Relaxed crystal structures

Er2MnAl3 (R-3m), relaxed in r2SCAN:
{"group": "R-3m", "cell": {"a": 5.538, "c": 13.203}, "sites": [["Mn", "3a", 0, 0, 0], ["Al", "9d", 0.5, 0, 0.5], ["Er", "6c", 0, 0, 0.3744]]}
